Relaxed structures: P6/mmm LaGa2(0001) on Fm-3m Cu(111)

1 cell of LaGa2(0001) on 3 of Cu(111), with [2-1-10] along [1-21]; the film is strained by +2.1% and +2.1% in the plane and −2.3% along its normal. The learned potential PET-MAD placed the film on the substrate, for up to three pairs of terminations. DFT then relaxed up to 6 Å on each side of the interface, with the rest of the substrate held and the rest of the film rigid, and the same atoms of each slab alone.

The interface (18 Cu, 6 Ga and 3 La atoms), relaxed in r2SCAN+rVV10:
27
Lattice="0 4.3716 0 -3.7859 -2.1858 0 0 0 35.84" pbc="T T F"
Cu -3.785 0.724 6.561
Cu -1.261 0.724 6.561
Cu -2.523 2.909 6.561
Cu -2.524 1.452 8.588
Cu 0 1.452 8.588
Cu -1.262 3.638 8.588
Cu -2.519 0.002 10.621
Cu -3.781 2.188 10.621
Cu -1.257 2.188 10.621
Cu -3.78 0.73 12.671
Cu -1.258 0.73 12.661
Cu -2.519 2.915 12.671
Cu -1.265 -0.715 14.714
Cu -2.52 1.459 14.714
Cu -0.01 1.458 14.714
Cu -2.532 0.026 16.762
Cu -0.033 0.023 16.765
Cu -1.285 2.187 16.761
Ga -2.538 -1.445 18.849
Ga -0.015 2.925 18.849
La -1.274 0.739 20.811
Ga -2.537 -1.447 23.096
Ga -0.013 2.925 23.096
La -1.269 0.739 25.176
Ga -2.537 -1.451 27.465
Ga -0.014 2.92 27.467
La -1.277 0.74 29.311

The strained slab of P6/mmm LaGa2(0001) alone (6 Ga and 3 La atoms), relaxed in r2SCAN+rVV10:
9
Lattice="0 4.3716 0 -3.7859 -2.1858 0 0 0 24" pbc="T T F"
Ga -3.782 0.732 6.782
Ga -2.525 2.91 6.782
La -1.26 0.728 8.603
Ga -2.524 2.914 10.875
Ga 0 2.914 10.875
La -1.256 0.728 12.955
Ga -2.524 2.909 15.244
Ga -0.001 2.909 15.246
La -1.264 0.729 17.09

The interface (18 Cu, 6 Ga and 3 La atoms), relaxed in r2SCAN+rVV10:
27
Lattice="0 4.3716 0 -3.7859 -2.1858 0 0 0 38.4" pbc="T T F"
Cu -3.785 0.724 7.69
Cu -1.261 0.724 7.69
Cu -2.523 2.909 7.69
Cu -2.524 1.452 9.718
Cu 0 1.452 9.718
Cu -1.262 3.638 9.718
Cu -2.519 0.002 11.751
Cu -3.781 2.188 11.751
Cu -1.257 2.188 11.751
Cu -3.78 0.731 13.801
Cu -1.255 0.732 13.8
Cu -2.515 2.915 13.795
Cu -3.75 -0.74 15.832
Cu -1.252 -0.702 15.844
Cu -2.534 1.448 15.845
Cu -1.222 2.174 17.751
Cu -2.501 -0.008 18.015
Cu -3.761 2.183 18.007
La -1.436 2.253 20.482
Ga -2.683 0.063 22.536
Ga -0.16 0.061 22.747
La -1.413 2.255 24.874
Ga -2.668 0.072 27.046
Ga -0.144 0.072 27.046
La -1.401 2.259 29.191
Ga -2.669 0.065 30.979
Ga -0.144 0.065 30.978

The strained slab of P6/mmm LaGa2(0001) alone (6 Ga and 3 La atoms), relaxed in r2SCAN+rVV10:
9
Lattice="0 4.3716 0 -3.7859 -2.1858 0 0 0 24" pbc="T T F"
La -1.35 2.224 6.816
Ga -0.088 0.038 8.737
Ga -2.614 0.035 8.764
La -1.349 2.225 11.021
Ga -2.613 0.037 13.15
Ga -0.089 0.038 13.15
La -1.346 2.224 15.294
Ga -2.614 0.031 17.083
Ga -0.089 0.03 17.082
